Relaxed structures from a DFT study of these cases:
- the reaction HfCl4 → HfCl3* + Cl* on bare Mo(110)
- HfCl4 adsorbed on bare Mo(110)

They can include metastable forms and reference structures, such as a clean host or a free molecule. Learned potentials proposed many of the starting structures, and made any amorphous part.

A slab (Cl4HfMo64), relaxed in r2SCAN+rVV10 with the first 32 atoms held:
69
Lattice="10.8912 0 0 -3.6304 10.2683 0 0 0 25" pbc="T T F"
Mo 0.908 1.284 6
Mo 3.63 1.284 6
Mo 6.353 1.284 6
Mo 9.076 1.284 6
Mo 0 3.851 6
Mo 2.723 3.851 6
Mo 5.446 3.851 6
Mo 8.168 3.851 6
Mo -0.908 6.418 6
Mo 1.815 6.418 6
Mo 4.538 6.418 6
Mo 7.261 6.418 6
Mo -1.815 8.985 6
Mo 0.908 8.985 6
Mo 3.63 8.985 6
Mo 6.353 8.985 6
Mo 0 0 8.223
Mo 2.723 0 8.223
Mo 5.446 0 8.223
Mo 8.168 0 8.223
Mo -0.908 2.567 8.223
Mo 1.815 2.567 8.223
Mo 4.538 2.567 8.223
Mo 7.261 2.567 8.223
Mo -1.815 5.134 8.223
Mo 0.908 5.134 8.223
Mo 3.63 5.134 8.223
Mo 6.353 5.134 8.223
Mo -2.723 7.701 8.223
Mo 0 7.701 8.223
Mo 2.723 7.701 8.223
Mo 5.446 7.701 8.223
Mo 1.772 6.375 10.405
Mo 4.561 6.415 10.433
Mo 0.885 8.988 10.433
Mo 3.673 9.027 10.405
Mo 0.91 1.281 10.463
Mo 3.641 1.276 10.454
Mo 6.351 1.281 10.463
Mo 9.089 1.298 10.469
Mo -0.013 3.836 10.47
Mo 2.725 3.853 10.463
Mo 5.435 3.858 10.454
Mo 8.165 3.852 10.464
Mo -0.909 6.411 10.468
Mo 7.25 6.431 10.473
Mo -1.804 8.971 10.473
Mo 6.354 8.991 10.468
Mo 2.723 7.701 12.347
Mo 5.445 0.047 12.649
Mo 1.815 2.535 12.568
Mo -0.908 2.567 12.594
Mo 4.538 2.567 12.584
Mo 7.26 2.598 12.568
Mo -1.795 5.145 12.594
Mo 3.63 5.086 12.648
Mo 6.332 5.138 12.583
Mo 0.906 5.162 12.629
Mo -2.722 7.701 12.59
Mo 4.541 10.241 12.629
Mo -0.886 10.264 12.583
Mo 7.24 10.259 12.594
Mo 0.01 7.735 12.732
Mo 5.435 7.668 12.732
Hf 2.723 7.701 14.862
Cl 2.397 5.171 14.961
Cl 3.049 10.231 14.961
Cl 5.151 7.519 15.327
Cl 0.295 7.882 15.327

A slab (Cl4HfMo64), relaxed in r2SCAN+rVV10 with the first 32 atoms held:
69
Lattice="10.8912 0 0 -3.6304 10.2683 0 0 0 25" pbc="T T F"
Mo 0.908 1.284 6
Mo 3.63 1.284 6
Mo 6.353 1.284 6
Mo 9.076 1.284 6
Mo 0 3.851 6
Mo 2.723 3.851 6
Mo 5.446 3.851 6
Mo 8.168 3.851 6
Mo -0.908 6.418 6
Mo 1.815 6.418 6
Mo 4.538 6.418 6
Mo 7.261 6.418 6
Mo -1.815 8.985 6
Mo 0.908 8.985 6
Mo 3.63 8.985 6
Mo 6.353 8.985 6
Mo 0 0 8.223
Mo 2.723 0 8.223
Mo 5.446 0 8.223
Mo 8.168 0 8.223
Mo -0.908 2.567 8.223
Mo 1.815 2.567 8.223
Mo 4.538 2.567 8.223
Mo 7.261 2.567 8.223
Mo -1.815 5.134 8.223
Mo 0.908 5.134 8.223
Mo 3.63 5.134 8.223
Mo 6.353 5.134 8.223
Mo -2.723 7.701 8.223
Mo 0 7.701 8.223
Mo 2.723 7.701 8.223
Mo 5.446 7.701 8.223
Mo 0.903 1.282 10.448
Mo 6.365 1.296 10.44
Mo 9.076 1.282 10.45
Mo -0.907 6.419 10.45
Mo 1.804 6.404 10.441
Mo 7.265 6.418 10.448
Mo 3.625 1.291 10.453
Mo -0.004 3.844 10.464
Mo 2.735 3.842 10.452
Mo 5.433 3.858 10.452
Mo 8.173 3.857 10.464
Mo 4.544 6.41 10.453
Mo -1.797 8.977 10.477
Mo 0.916 8.96 10.452
Mo 3.622 9.01 10.452
Mo 6.335 8.992 10.477
Mo 7.296 2.587 12.547
Mo 0.874 5.113 12.547
Mo 2.679 0.012 12.562
Mo 10.88 0.018 12.582
Mo 5.475 0.081 12.565
Mo -0.901 2.546 12.589
Mo 1.801 2.564 12.582
Mo 4.485 2.598 12.641
Mo 3.684 5.102 12.642
Mo 6.368 5.137 12.582
Mo -1.822 5.155 12.589
Mo 2.694 7.619 12.566
Mo -2.712 7.684 12.582
Mo 5.489 7.688 12.561
Mo 0.02 7.713 12.733
Mo 4.517 10.256 12.734
Cl 4.89 1.08 14.902
Cl 3.269 6.621 14.907
Hf 2.267 8.985 14.854
Cl 0.043 7.988 15.312
Cl 4.491 9.983 15.312

A slab (Cl4HfMo64), relaxed in r2SCAN+rVV10 with the first 32 atoms held:
69
Lattice="10.8912 0 0 -3.6304 10.2683 0 0 0 25" pbc="T T F"
Mo 0.908 1.284 6
Mo 3.63 1.284 6
Mo 6.353 1.284 6
Mo 9.076 1.284 6
Mo 0 3.851 6
Mo 2.723 3.851 6
Mo 5.446 3.851 6
Mo 8.168 3.851 6
Mo -0.908 6.418 6
Mo 1.815 6.418 6
Mo 4.538 6.418 6
Mo 7.261 6.418 6
Mo -1.815 8.985 6
Mo 0.908 8.985 6
Mo 3.63 8.985 6
Mo 6.353 8.985 6
Mo 0 0 8.223
Mo 2.723 0 8.223
Mo 5.446 0 8.223
Mo 8.168 0 8.223
Mo -0.908 2.567 8.223
Mo 1.815 2.567 8.223
Mo 4.538 2.567 8.223
Mo 7.261 2.567 8.223
Mo -1.815 5.134 8.223
Mo 0.908 5.134 8.223
Mo 3.63 5.134 8.223
Mo 6.353 5.134 8.223
Mo -2.723 7.701 8.223
Mo 0 7.701 8.223
Mo 2.723 7.701 8.223
Mo 5.446 7.701 8.223
Mo 4.529 6.413 10.412
Mo 6.378 9.009 10.431
Mo 0.909 1.293 10.472
Mo 3.64 1.274 10.458
Mo 6.349 1.287 10.454
Mo 9.066 1.287 10.452
Mo 2.708 3.832 10.451
Mo -0.011 3.861 10.455
Mo 5.431 3.854 10.457
Mo 8.16 3.858 10.451
Mo -0.909 6.421 10.465
Mo 1.828 6.41 10.47
Mo 7.266 6.422 10.457
Mo -1.808 8.977 10.466
Mo 0.921 8.97 10.463
Mo 3.629 8.98 10.453
Mo 1.8 2.553 12.546
Mo 10.874 0.009 12.564
Mo 8.118 0.058 12.57
Mo 4.558 2.525 12.582
Mo 7.273 2.562 12.583
Mo 9.965 2.572 12.587
Mo -1.81 5.121 12.588
Mo 0.861 5.155 12.594
Mo -2.681 7.675 12.632
Mo 0.001 7.712 12.59
Mo 5.469 7.75 12.552
Mo -0.89 10.253 12.585
Mo 1.804 10.266 12.588
Mo 3.604 5.11 12.655
Mo 6.332 5.125 12.655
Mo 2.791 7.693 12.735
Hf 4.714 6.478 14.842
Cl 6.652 8.343 14.752
Cl 3.248 4.486 15.103
Cl 6.668 4.981 15.205
Cl 2.808 7.966 15.33

A slab (Cl4HfMo64), relaxed in r2SCAN+rVV10 with the first 32 atoms held:
69
Lattice="10.8912 0 0 -3.6304 10.2683 0 0 0 25" pbc="T T F"
Mo 0.908 1.284 6
Mo 3.63 1.284 6
Mo 6.353 1.284 6
Mo 9.076 1.284 6
Mo 0 3.851 6
Mo 2.723 3.851 6
Mo 5.446 3.851 6
Mo 8.168 3.851 6
Mo -0.908 6.418 6
Mo 1.815 6.418 6
Mo 4.538 6.418 6
Mo 7.261 6.418 6
Mo -1.815 8.985 6
Mo 0.908 8.985 6
Mo 3.63 8.985 6
Mo 6.353 8.985 6
Mo 0 0 8.223
Mo 2.723 0 8.223
Mo 5.446 0 8.223
Mo 8.168 0 8.223
Mo -0.908 2.567 8.223
Mo 1.815 2.567 8.223
Mo 4.538 2.567 8.223
Mo 7.261 2.567 8.223
Mo -1.815 5.134 8.223
Mo 0.908 5.134 8.223
Mo 3.63 5.134 8.223
Mo 6.353 5.134 8.223
Mo -2.723 7.701 8.223
Mo 0 7.701 8.223
Mo 2.723 7.701 8.223
Mo 5.446 7.701 8.223
Mo 2.71 3.838 10.44
Mo 8.172 3.852 10.448
Mo -1.819 8.983 10.448
Mo 3.643 8.997 10.441
Mo 6.354 8.982 10.45
Mo 0.903 1.277 10.464
Mo 3.644 1.275 10.453
Mo 6.341 1.291 10.452
Mo 9.08 1.29 10.463
Mo 5.452 3.844 10.454
Mo 0 3.853 10.45
Mo -0.889 6.41 10.477
Mo 1.823 6.392 10.451
Mo 4.53 6.442 10.452
Mo 7.243 6.425 10.477
Mo 0.902 8.992 10.453
Mo 8.202 0.021 12.546
Mo 1.781 2.548 12.546
Mo 5.392 0.032 12.644
Mo 4.591 2.535 12.641
Mo -0.914 2.589 12.59
Mo 7.276 2.569 12.581
Mo -1.804 5.117 12.582
Mo 3.601 5.054 12.565
Mo 6.398 5.12 12.563
Mo -0.044 7.714 12.562
Mo 8.157 7.719 12.582
Mo 2.75 7.783 12.564
Mo -3.623 10.247 12.589
Mo -0.921 10.265 12.582
Mo 0.93 5.145 12.735
Mo 5.427 7.69 12.733
Cl 4.19 4.058 14.901
Hf 3.178 6.42 14.853
Cl 2.179 8.788 14.903
Cl 0.955 5.423 15.314
Cl 5.402 7.417 15.311

A slab (Cl4HfMo64), relaxed in r2SCAN+rVV10 with the first 32 atoms held:
69
Lattice="10.8912 0 0 -3.6304 10.2683 0 0 0 25" pbc="T T F"
Mo 0.908 1.284 6
Mo 3.63 1.284 6
Mo 6.353 1.284 6
Mo 9.076 1.284 6
Mo 0 3.851 6
Mo 2.723 3.851 6
Mo 5.446 3.851 6
Mo 8.168 3.851 6
Mo -0.908 6.418 6
Mo 1.815 6.418 6
Mo 4.538 6.418 6
Mo 7.261 6.418 6
Mo -1.815 8.985 6
Mo 0.908 8.985 6
Mo 3.63 8.985 6
Mo 6.353 8.985 6
Mo 0 0 8.223
Mo 2.723 0 8.223
Mo 5.446 0 8.223
Mo 8.168 0 8.223
Mo -0.908 2.567 8.223
Mo 1.815 2.567 8.223
Mo 4.538 2.567 8.223
Mo 7.261 2.567 8.223
Mo -1.815 5.134 8.223
Mo 0.908 5.134 8.223
Mo 3.63 5.134 8.223
Mo 6.353 5.134 8.223
Mo -2.723 7.701 8.223
Mo 0 7.701 8.223
Mo 2.723 7.701 8.223
Mo 5.446 7.701 8.223
Mo 0.907 1.278 10.447
Mo 5.438 3.835 10.439
Mo -0.899 6.433 10.44
Mo 3.631 8.99 10.448
Mo 3.626 1.278 10.463
Mo 6.356 1.284 10.45
Mo 9.063 1.297 10.478
Mo 0.009 3.846 10.455
Mo 8.142 3.849 10.452
Mo 2.71 3.859 10.452
Mo 1.828 6.409 10.453
Mo 4.529 6.421 10.454
Mo 7.287 6.419 10.453
Mo -1.818 8.984 10.45
Mo 0.913 8.991 10.463
Mo 6.366 8.97 10.478
Mo 4.53 2.53 12.546
Mo 0.009 7.738 12.545
Mo 2.7 0.003 12.59
Mo 8.148 0.004 12.585
Mo -0.879 2.528 12.562
Mo 1.82 2.551 12.583
Mo 0.956 5.094 12.643
Mo 6.288 5.08 12.563
Mo -1.75 5.188 12.564
Mo 3.582 5.173 12.643
Mo 2.719 7.717 12.584
Mo 5.416 7.741 12.563
Mo -3.608 10.264 12.584
Mo 1.838 10.267 12.589
Mo 7.261 2.592 12.734
Mo 8.168 7.677 12.734
Cl -0.613 4.957 14.9
Hf 7.716 5.134 14.855
Cl 5.155 5.319 14.9
Cl 7.514 2.705 15.313
Cl 7.917 7.563 15.312

A slab (Cl4HfMo64), relaxed in r2SCAN+rVV10 with the first 32 atoms held:
69
Lattice="10.8912 0 0 -3.6304 10.2683 0 0 0 25" pbc="T T F"
Mo 0.908 1.284 6
Mo 3.63 1.284 6
Mo 6.353 1.284 6
Mo 9.076 1.284 6
Mo 0 3.851 6
Mo 2.723 3.851 6
Mo 5.446 3.851 6
Mo 8.168 3.851 6
Mo -0.908 6.418 6
Mo 1.815 6.418 6
Mo 4.538 6.418 6
Mo 7.261 6.418 6
Mo -1.815 8.985 6
Mo 0.908 8.985 6
Mo 3.63 8.985 6
Mo 6.353 8.985 6
Mo 0 0 8.223
Mo 2.723 0 8.223
Mo 5.446 0 8.223
Mo 8.168 0 8.223
Mo -0.908 2.567 8.223
Mo 1.815 2.567 8.223
Mo 4.538 2.567 8.223
Mo 7.261 2.567 8.223
Mo -1.815 5.134 8.223
Mo 0.908 5.134 8.223
Mo 3.63 5.134 8.223
Mo 6.353 5.134 8.223
Mo -2.723 7.701 8.223
Mo 0 7.701 8.223
Mo 2.723 7.701 8.223
Mo 5.446 7.701 8.223
Mo 2.72 3.841 10.412
Mo 4.553 6.449 10.43
Mo 0.895 1.264 10.451
Mo 3.619 1.293 10.469
Mo 6.336 1.291 10.461
Mo 9.064 1.29 10.458
Mo 0.009 3.838 10.457
Mo 5.442 3.847 10.452
Mo 8.174 3.849 10.454
Mo -0.897 6.412 10.451
Mo 1.818 6.425 10.458
Mo 7.267 6.41 10.453
Mo -1.803 8.978 10.455
Mo 0.911 8.986 10.464
Mo 3.623 8.987 10.468
Mo 6.363 8.99 10.47
Mo 3.669 5.172 12.548
Mo 7.251 10.248 12.545
Mo 5.455 0.005 12.588
Mo 8.149 0.011 12.585
Mo 7.263 2.555 12.588
Mo 9.939 2.573 12.582
Mo 6.426 5.104 12.57
Mo 9.068 5.144 12.583
Mo -2.714 7.685 12.588
Mo -0.014 7.702 12.587
Mo 2.682 7.735 12.631
Mo 5.458 7.683 12.57
Mo -0.873 10.233 12.594
Mo 1.801 2.536 12.657
Mo 4.51 2.629 12.732
Mo 0.906 5.113 12.658
Cl 3.853 6.516 14.728
Hf 2.733 4.04 14.84
Cl 1.348 1.995 15.108
Cl 0.684 5.395 15.211
Cl 4.774 2.745 15.328
